Relaxed structures: Cmc21 Rb2S3(010) on Fd-3m Si(100)

1 cell of Rb2S3(010) on 4 of Si(100), with [100] along [011]; the film is strained by +2.9% and +0.5% in the plane and −1.2% along its normal. The learned potential PET-MAD placed the film on the substrate, for up to three pairs of terminations. DFT then relaxed up to 6 Å on each side of the interface, with the rest of the substrate held and the rest of the film rigid, and the same atoms of each slab alone.

The interface (8 H, 16 Rb, 24 S and 68 Si atoms), relaxed in r2SCAN+rVV10:
116
Lattice="7.6806 0 0 0 7.6806 0 0 0 57.6" pbc="T T F"
H 1.923 1.66 6.818
H 5.763 1.66 6.818
H 1.923 5.5 6.818
H 5.763 5.5 6.818
H 1.915 3.691 7.968
H 5.755 3.691 7.968
H 1.915 7.531 7.968
H 5.755 7.531 7.968
Si 1.92 2.223 8.192
Si 5.76 2.223 8.192
Si 1.92 6.063 8.192
Si 5.76 6.063 8.192
Si 3.839 1.895 9.483
Si 7.679 1.895 9.483
Si 3.839 5.736 9.483
Si 7.679 5.736 9.483
Si 0 3.818 10.84
Si 3.841 3.818 10.84
Si 0 7.658 10.84
Si 3.841 7.658 10.84
Si 1.92 0.002 12.196
Si 5.76 0.002 12.196
Si 1.92 3.842 12.196
Si 5.76 3.842 12.196
Si 1.92 1.92 13.55
Si 5.76 1.92 13.55
Si 1.92 5.76 13.55
Si 5.76 5.76 13.55
Si 0 1.92 14.908
Si 3.84 1.92 14.908
Si 0 5.76 14.908
Si 3.84 5.76 14.908
Si 0 0 16.266
Si 3.84 0 16.266
Si 0 3.84 16.266
Si 3.84 3.84 16.266
Si 1.92 0 17.624
Si 5.76 0 17.624
Si 1.92 3.84 17.624
Si 5.76 3.84 17.624
Si 1.92 1.92 18.981
Si 5.76 1.92 18.981
Si 1.92 5.76 18.981
Si 5.76 5.76 18.981
Si 0 1.92 20.339
Si 3.84 1.92 20.339
Si 0 5.76 20.339
Si 3.84 5.76 20.339
Si 0 0 21.697
Si 3.84 0 21.697
Si 0 3.84 21.697
Si 3.84 3.84 21.697
Si 1.92 0 23.055
Si 5.76 0 23.055
Si 1.92 3.84 23.055
Si 5.76 3.84 23.055
Si 1.92 1.92 24.412
Si 5.76 1.92 24.412
Si 1.92 5.76 24.412
Si 5.76 5.76 24.412
Si -0.001 5.78 25.736
Si 0.01 1.867 25.769
Si 3.844 1.926 25.776
Si 3.84 5.777 25.829
Si 0.051 3.844 27.012
Si 3.799 0.055 27.209
Si 3.8 3.821 27.181
Si 0.03 7.633 27.175
Si 5.871 3.667 28.393
Si 1.847 3.866 28.508
Si 1.902 0.009 28.637
Si 5.785 0.084 28.558
Si 5.345 5.637 29.411
Si 6.475 1.942 29.914
Si 1.255 1.994 29.851
Si 1.714 5.73 29.957
S 3.833 5.103 30.763
S 5.777 2.209 31.846
S 1.781 2.322 31.848
Rb 3.691 7.633 32.463
Rb 7.55 4.811 32.873
Rb 7.638 1.038 34.207
Rb 3.781 3.398 34.216
S 2.105 6.233 35.082
S 5.428 6.256 35.075
S 3.76 7.403 35.594
S 7.585 3.57 36.367
S 1.61 2.442 36.805
S 5.931 2.364 36.806
Rb 7.623 7.106 37.383
Rb 3.765 4.999 37.768
Rb 3.766 1.159 39.179
Rb 7.621 3.268 39.565
S 5.929 6.203 40.143
S 1.608 6.285 40.146
S 7.579 7.409 40.584
S 3.742 3.566 41.483
S 2.09 2.364 41.925
S 5.45 2.442 41.924
Rb 3.782 7.106 42.503
Rb 7.605 4.999 42.888
Rb 7.606 1.159 44.299
Rb 3.781 3.268 44.685
S 2.089 6.203 45.262
S 5.448 6.285 45.266
S 3.739 7.409 45.704
S 7.611 3.55 46.685
S 1.622 2.404 47.144
S 5.927 2.398 47.15
Rb 7.622 7.109 47.584
Rb 3.783 4.954 47.911
Rb 3.767 0.803 49.184
Rb 7.613 3.359 49.97
S 1.65 6.18 50.225
S 5.917 6.201 50.226
S 7.632 7.234 50.782

The strained slab of Cmc21 Rb2S3(010) alone (16 Rb and 24 S atoms), relaxed in r2SCAN+rVV10:
40
Lattice="7.6806 0 0 0 7.6806 0 0 0 33.6" pbc="T T F"
S 3.817 3.345 7.046
S 5.523 2.319 7.691
S 2.076 2.371 7.677
Rb 3.776 7.232 7.824
Rb 7.609 4.727 8.559
Rb 7.64 1.154 9.896
Rb 3.796 3.324 10.241
S 2.099 6.27 10.694
S 5.468 6.274 10.704
S 3.781 7.429 11.152
S 7.597 3.596 12.126
S 5.944 2.392 12.571
S 1.623 2.47 12.57
Rb 7.636 7.135 13.149
Rb 3.778 5.027 13.533
Rb 3.779 1.187 14.945
Rb 7.634 3.296 15.331
S 5.942 6.232 15.908
S 1.621 6.314 15.912
S 7.592 7.438 16.349
S 3.756 3.595 17.248
S 2.103 2.392 17.691
S 5.464 2.47 17.689
Rb 3.796 7.135 18.268
Rb 7.619 5.027 18.653
Rb 7.619 1.187 20.064
Rb 3.794 3.296 20.45
S 2.102 6.232 21.027
S 5.462 6.314 21.031
S 3.752 7.438 21.469
S 7.624 3.578 22.45
S 1.635 2.433 22.909
S 5.94 2.427 22.915
Rb 7.635 7.138 23.349
Rb 3.796 4.983 23.677
Rb 3.78 0.832 24.949
Rb 7.626 3.388 25.735
S 1.664 6.208 25.99
S 5.93 6.229 25.991
S 7.645 7.262 26.547

The interface (8 H, 16 Rb, 24 S and 68 Si atoms), relaxed in r2SCAN+rVV10:
116
Lattice="7.6806 0 0 0 7.6806 0 0 0 57.6" pbc="T T F"
H 1.923 1.66 6.836
H 5.763 1.66 6.836
H 1.923 5.5 6.836
H 5.763 5.5 6.836
H 1.915 3.691 7.986
H 5.755 3.691 7.986
H 1.915 7.531 7.986
H 5.755 7.531 7.986
Si 1.92 2.223 8.21
Si 5.76 2.223 8.21
Si 1.92 6.063 8.21
Si 5.76 6.063 8.21
Si 3.839 1.895 9.501
Si 7.679 1.895 9.501
Si 3.839 5.736 9.501
Si 7.679 5.736 9.501
Si 0 3.818 10.858
Si 3.841 3.818 10.858
Si 0 7.658 10.858
Si 3.841 7.658 10.858
Si 1.92 0.002 12.214
Si 5.76 0.002 12.214
Si 1.92 3.842 12.214
Si 5.76 3.842 12.214
Si 1.92 1.92 13.568
Si 5.76 1.92 13.568
Si 1.92 5.76 13.568
Si 5.76 5.76 13.568
Si 0 1.92 14.926
Si 3.84 1.92 14.926
Si 0 5.76 14.926
Si 3.84 5.76 14.926
Si 0 0 16.284
Si 3.84 0 16.284
Si 0 3.84 16.284
Si 3.84 3.84 16.284
Si 1.92 0 17.642
Si 5.76 0 17.642
Si 1.92 3.84 17.642
Si 5.76 3.84 17.642
Si 1.92 1.92 18.999
Si 5.76 1.92 18.999
Si 1.92 5.76 18.999
Si 5.76 5.76 18.999
Si 0 1.92 20.357
Si 3.84 1.92 20.357
Si 0 5.76 20.357
Si 3.84 5.76 20.357
Si 0 0 21.715
Si 3.84 0 21.715
Si 0 3.84 21.715
Si 3.84 3.84 21.715
Si 1.92 0 23.073
Si 5.76 0 23.073
Si 1.92 3.84 23.073
Si 5.76 3.84 23.073
Si 1.92 1.92 24.43
Si 5.76 1.92 24.43
Si 1.92 5.76 24.43
Si 5.76 5.76 24.43
Si 7.668 1.91 25.699
Si 0.002 5.76 25.767
Si 3.843 1.915 25.857
Si 3.849 5.763 25.866
Si 0.015 3.794 27.048
Si 0.009 0.034 27.066
Si 3.849 0.007 27.288
Si 3.85 3.83 27.27
Si 1.827 0.026 28.548
Si 1.831 3.801 28.529
Si 5.851 0.125 28.589
Si 5.857 3.73 28.559
Si 6.773 5.764 29.222
Si 1.236 1.926 29.833
Si 1.318 5.739 29.756
Si 6.497 1.945 30.019
S 2.207 1.662 31.736
Rb 4.058 4.806 31.868
S 5.818 1.916 31.961
Rb 0.128 6.969 32.599
S 1.603 3.131 33.1
S 4.116 7.197 34.218
S 5.753 6.05 34.852
S 2.38 6.273 34.91
Rb 4.174 3.053 35.142
Rb 0.323 1.205 35.688
Rb 0.327 4.992 37.078
Rb 4.183 7.101 37.464
S 2.49 2.356 38.041
S 5.85 2.438 38.045
S 4.141 3.562 38.483
S 0.304 7.4 39.382
S 6.332 6.197 39.824
S 2.012 6.275 39.823
Rb 0.344 3.259 40.402
Rb 4.167 1.152 40.786
Rb 4.167 4.992 42.198
Rb 0.342 7.101 42.584
S 2.01 2.438 43.165
S 6.331 2.356 43.161
S 0.3 3.562 43.602
S 4.144 7.4 44.501
S 2.492 6.197 44.944
S 5.852 6.275 44.942
Rb 4.184 3.259 45.521
Rb 0.327 1.152 45.906
Rb 0.318 5.059 47.298
Rb 4.161 7.042 47.672
S 2.481 2.414 48.317
S 5.863 2.411 48.323
S 4.171 3.569 48.767
S 0.333 7.455 49.641
S 2.002 6.287 50.087
S 6.34 6.292 50.075
Rb 0.33 3.471 50.615
Rb 4.164 0.954 50.827

The strained slab of Cmc21 Rb2S3(010) alone (16 Rb and 24 S atoms), relaxed in r2SCAN+rVV10:
40
Lattice="7.6806 0 0 0 7.6806 0 0 0 32" pbc="T T F"
Rb 4.143 4.782 6.688
Rb 0.308 7.272 6.874
S 1.978 2.399 7.416
S 6.314 2.401 7.414
S 0.306 3.583 7.84
S 4.148 7.396 8.752
S 2.46 6.228 9.194
S 5.836 6.223 9.186
Rb 4.145 3.17 9.812
Rb 0.298 1.195 10.172
Rb 0.31 4.961 11.585
Rb 4.165 7.07 11.971
S 2.473 2.325 12.549
S 5.833 2.407 12.552
S 4.123 3.531 12.99
S 0.286 7.369 13.889
S 1.994 6.244 14.33
S 6.315 6.166 14.331
Rb 0.326 3.228 14.909
Rb 4.15 1.121 15.293
Rb 4.15 4.961 16.705
Rb 0.325 7.07 17.091
S 6.314 2.325 17.668
S 1.992 2.407 17.672
S 0.283 3.531 18.11
S 4.127 7.369 19.008
S 5.835 6.244 19.45
S 2.475 6.166 19.451
Rb 4.167 3.228 20.028
Rb 0.309 1.121 20.413
Rb 0.3 5.028 21.805
Rb 4.144 7.011 22.179
S 2.464 2.383 22.824
S 5.846 2.38 22.83
S 4.154 3.538 23.274
S 0.316 7.424 24.148
S 1.984 6.256 24.594
S 6.322 6.261 24.582
Rb 0.313 3.44 25.122
Rb 4.147 0.923 25.334
